Relaxed structures: Pm-3m ScAl3(111) on Pnma Ca2SiO4(010)

4 cells of ScAl3(111) on 2 of Ca2SiO4(010), with [1-21] along [001]; the film is strained by +1.5% and −3.2% in the plane and +0.5% along its normal. The learned potential PET-MAD placed the film on the substrate, for up to three pairs of terminations. DFT then relaxed up to 6 Å on each side of the interface, with the rest of the substrate held and the rest of the film rigid, and the same atoms of each slab alone.

The interface (60 Al, 48 Ca, 96 O, 20 Sc and 24 Si atoms), relaxed in r2SCAN+rVV10:
248
Lattice="10.1446 0 0 0 11.1736 0 0 0 44.8" pbc="T T F"
O 3.615 1.5 6.712
O 8.687 1.5 6.712
Ca 4.864 10.66 6.691
Ca 9.936 10.66 6.691
O 4.601 8.242 7.185
O 9.673 8.242 7.185
O 4.279 5.368 7.838
O 9.351 5.368 7.838
O 1.182 0.945 7.958
O 6.255 0.945 7.958
Si 2.817 1.035 8.045
Si 7.889 1.035 8.045
Ca 4.944 3.193 8.072
Ca 10.016 3.193 8.072
Si 4.879 6.88 8.132
Si 9.951 6.88 8.132
O 1.393 6.76 8.335
O 6.465 6.76 8.335
O 3.411 10.685 8.29
O 8.483 10.685 8.29
Ca 2.585 8.597 8.464
Ca 7.657 8.597 8.464
O 3.419 1.922 9.3
O 8.491 1.922 9.3
O 4.052 7.295 9.54
O 9.125 7.295 9.54
Ca 2.632 5.454 9.584
Ca 7.705 5.454 9.584
Ca 5.036 0.123 9.852
Ca 10.108 0.123 9.852
O 0.966 3.671 10.114
O 6.038 3.671 10.114
O 1.412 9.444 10.19
O 6.484 9.444 10.19
Si 0.379 4.486 11.426
O 3.826 4.514 11.444
Si 5.451 4.486 11.426
O 8.898 4.514 11.444
O 1.086 5.967 11.4
O 6.158 5.967 11.4
O 3.771 10.173 11.447
O 8.843 10.173 11.447
O 1.507 0.483 11.497
O 6.58 0.483 11.497
Ca 2.578 2.485 11.489
Ca 7.65 2.485 11.489
Ca 5.062 7.978 11.462
Ca 10.134 7.978 11.462
Si 2.149 10.131 11.48
Si 7.221 10.131 11.48
O 1.028 3.767 12.767
O 6.1 3.767 12.767
O 1.508 9.353 12.767
O 6.581 9.353 12.767
Ca 0 0 13.139
Ca 5.072 0 13.139
Ca 2.536 5.587 13.139
Ca 7.609 5.587 13.139
O 3.564 1.82 13.512
O 8.636 1.82 13.512
O 4.044 7.407 13.512
O 9.117 7.407 13.512
O 1.276 1.039 14.826
O 6.348 1.039 14.826
Si 2.902 1.081 14.826
Si 7.974 1.081 14.826
Ca 0.053 3.136 14.826
Ca 5.126 3.136 14.826
O 4.046 5.149 14.826
O 9.118 5.149 14.826
O 1.26 6.626 14.826
O 6.332 6.626 14.826
Si 4.707 6.668 14.826
Si 9.779 6.668 14.826
Ca 2.483 8.723 14.826
Ca 7.555 8.723 14.826
O 3.563 10.736 14.826
O 8.635 10.736 14.826
O 3.564 1.82 16.14
O 8.636 1.82 16.14
O 4.044 7.407 16.14
O 9.117 7.407 16.14
Ca 0 0 16.512
Ca 5.072 0 16.512
Ca 2.536 5.587 16.512
Ca 7.609 5.587 16.512
O 1.028 3.767 16.884
O 6.1 3.767 16.884
O 1.508 9.353 16.884
O 6.581 9.353 16.884
O 1.51 0.437 18.198
O 6.582 0.437 18.198
Ca 2.59 2.45 18.198
Ca 7.662 2.45 18.198
Si 0.366 4.506 18.198
O 3.812 4.548 18.198
Si 5.438 4.506 18.198
O 8.884 4.548 18.198
O 1.026 6.024 18.198
O 6.099 6.024 18.198
Ca 5.019 8.037 18.198
Ca 10.091 8.037 18.198
Si 2.17 10.092 18.198
O 3.796 10.135 18.198
Si 7.243 10.092 18.198
O 8.869 10.135 18.198
O 1.028 3.767 19.512
O 6.1 3.767 19.512
O 1.508 9.353 19.512
O 6.581 9.353 19.512
Ca 0 0 19.885
Ca 5.072 0 19.885
Ca 2.536 5.587 19.885
Ca 7.609 5.587 19.885
O 3.564 1.82 20.257
O 8.636 1.82 20.257
O 4.044 7.407 20.257
O 9.117 7.407 20.257
Ca 0.062 3.097 21.533
Ca 5.125 3.095 21.521
O 4.06 5.112 21.52
O 9.143 5.113 21.513
Si 4.702 6.638 21.543
Si 9.777 6.643 21.546
O 1.281 1.047 21.572
O 6.353 1.043 21.583
Si 2.905 1.089 21.582
Si 7.977 1.081 21.578
O 1.256 6.614 21.567
O 6.326 6.608 21.565
Ca 2.497 8.762 21.588
Ca 7.567 8.764 21.582
O 3.591 10.765 21.608
O 8.667 10.759 21.594
O 3.543 1.888 22.877
O 8.625 1.871 22.875
O 3.993 7.325 22.854
O 9.067 7.323 22.862
Ca 7.616 5.484 23.138
Ca 2.533 5.501 23.161
Ca 0.005 0.091 23.398
Ca 5.04 0.101 23.43
O 6.496 9.429 23.535
O 1.039 3.717 23.633
O 6.111 3.709 23.589
O 1.436 9.391 23.564
Ca 5.054 8.115 24.701
Ca 10.125 8.135 24.732
O 8.857 9.98 24.734
O 1.004 6.045 24.842
O 6.071 6.027 24.806
O 3.784 9.938 24.771
Ca 2.558 2.405 24.932
Ca 7.652 2.378 24.899
Si 0.389 4.517 24.905
O 3.832 4.527 24.908
Si 5.448 4.504 24.854
O 8.91 4.529 24.906
Si 2.192 10.052 24.901
Si 7.265 10.058 24.874
O 1.657 0.41 24.953
O 6.692 0.398 25.026
O 6.711 9.032 26.063
O 1.59 9.12 26.142
O 6.212 3.818 26.153
O 1.12 3.862 26.234
Ca 7.698 5.819 26.32
Ca 2.612 5.799 26.409
Al 6.383 9.023 27.849
Al 6.131 3.489 27.992
Sc 1.252 9.064 28.122
Sc 1.098 3.537 28.322
Al 3.679 2.013 28.507
Al 1.077 0.722 28.634
Al 8.681 2.094 28.577
Al 3.815 7.685 28.644
Al 8.78 10.498 28.623
Sc 6.22 0.683 28.731
Al 8.744 7.677 28.658
Al 3.848 10.418 28.651
Al 0.969 6.314 28.837
Al 3.82 4.749 28.894
Al 8.7 4.863 28.893
Sc 6.187 6.275 28.984
Al 7.895 0.682 31.007
Al 0.243 2.072 30.969
Al 5.283 2.121 31.025
Al 0.249 7.705 31.017
Al 2.755 9.072 30.998
Al 0.255 10.457 30.958
Sc 2.798 0.674 31.098
Al 2.73 3.458 31.06
Al 0.258 4.851 31.07
Sc 2.802 6.271 31.131
Al 7.895 6.274 31.13
Al 5.284 7.722 31.117
Sc 7.817 9.079 31.089
Al 5.316 10.473 31.081
Sc 7.82 3.458 31.158
Al 5.319 4.86 31.182
Al 4.457 0.683 33.451
Sc 9.527 0.684 33.454
Al 1.918 2.083 33.454
Al 6.992 2.084 33.457
Sc 4.454 3.477 33.454
Al 9.53 3.476 33.451
Al 1.92 4.877 33.457
Al 6.99 4.876 33.454
Al 4.457 6.269 33.451
Sc 9.527 6.271 33.454
Al 1.918 7.669 33.454
Al 6.992 7.67 33.457
Sc 4.454 9.064 33.454
Al 9.53 9.063 33.451
Al 1.92 10.464 33.457
Al 6.99 10.463 33.454
Al 1.045 0.683 35.838
Sc 6.139 0.684 35.773
Al 3.604 2.086 35.839
Al 8.678 2.079 35.84
Sc 1.066 3.478 35.773
Al 6.117 3.476 35.838
Al 3.605 4.873 35.84
Al 8.676 4.88 35.839
Al 1.045 6.269 35.838
Sc 6.139 6.271 35.773
Al 3.604 7.673 35.839
Al 8.678 7.666 35.84
Sc 1.066 9.065 35.773
Al 6.117 9.063 35.838
Al 3.605 10.46 35.84
Al 8.676 10.467 35.839
Sc 2.724 0.687 38.161
Al 7.843 0.687 38.228
Al 2.771 3.481 38.228
Sc 7.796 3.48 38.161
Sc 2.724 6.274 38.161
Al 7.843 6.274 38.228
Al 2.771 9.067 38.228
Sc 7.796 9.067 38.161
Al 0.179 2.073 38.252
Al 5.254 2.092 38.25
Al 0.182 4.886 38.25
Al 5.252 4.866 38.252
Al 0.179 7.66 38.252
Al 5.254 7.679 38.25
Al 0.182 10.473 38.25
Al 5.252 10.453 38.252

The strained slab of Pm-3m ScAl3(111) alone (60 Al and 20 Sc atoms), relaxed in r2SCAN+rVV10:
80
Lattice="10.1446 0 0 0 11.1736 0 0 0 23.04" pbc="T T F"
Al 1.053 0.676 6.705
Al 3.642 2.08 6.652
Al 8.714 2.065 6.652
Al 6.125 3.469 6.705
Al 3.642 4.858 6.652
Al 8.714 4.874 6.652
Al 1.053 6.263 6.705
Al 3.642 7.667 6.652
Al 8.714 7.652 6.652
Al 6.125 9.056 6.705
Al 3.642 10.445 6.652
Al 8.714 10.461 6.652
Sc 6.167 0.676 6.831
Sc 1.094 3.469 6.831
Sc 6.167 6.263 6.831
Sc 1.094 9.056 6.831
Al 7.865 0.676 9.135
Al 0.225 2.06 9.126
Al 5.298 2.084 9.127
Al 2.793 3.469 9.135
Al 0.225 4.878 9.127
Al 5.297 4.853 9.126
Al 7.865 6.263 9.135
Al 0.225 7.646 9.126
Al 5.298 7.671 9.127
Al 2.793 9.056 9.135
Al 5.297 10.44 9.126
Al 0.225 10.465 9.127
Sc 2.774 0.676 9.187
Sc 7.846 3.469 9.187
Sc 2.774 6.263 9.187
Sc 7.846 9.056 9.187
Al 4.457 0.674 11.516
Sc 9.526 0.675 11.519
Al 1.917 2.074 11.519
Al 6.991 2.075 11.522
Sc 4.454 3.469 11.519
Al 9.529 3.467 11.516
Al 1.919 4.868 11.522
Al 6.99 4.867 11.519
Al 4.457 6.261 11.516
Sc 9.526 6.262 11.519
Al 1.917 7.661 11.519
Al 6.991 7.662 11.522
Sc 4.454 9.056 11.519
Al 9.529 9.054 11.516
Al 1.919 10.455 11.522
Al 6.99 10.454 11.519
Sc 6.138 0.676 13.838
Sc 1.066 3.469 13.838
Sc 6.138 6.262 13.838
Sc 1.066 9.056 13.838
Al 1.045 0.674 13.903
Al 3.603 2.078 13.904
Al 8.677 2.071 13.904
Al 6.117 3.467 13.903
Al 3.605 4.864 13.904
Al 8.676 4.871 13.904
Al 1.045 6.261 13.903
Al 3.603 7.665 13.904
Al 8.677 7.657 13.904
Al 6.117 9.054 13.903
Al 3.605 10.451 13.904
Al 8.676 10.458 13.904
Sc 2.724 0.678 16.226
Sc 7.796 3.472 16.226
Sc 2.724 6.265 16.226
Sc 7.796 9.058 16.226
Al 7.843 0.678 16.293
Al 0.179 2.064 16.317
Al 5.254 2.084 16.315
Al 2.77 3.472 16.293
Al 0.181 4.877 16.315
Al 5.251 4.858 16.317
Al 7.843 6.265 16.293
Al 0.179 7.651 16.317
Al 5.254 7.671 16.315
Al 2.77 9.059 16.293
Al 5.251 10.444 16.317
Al 0.181 10.464 16.315
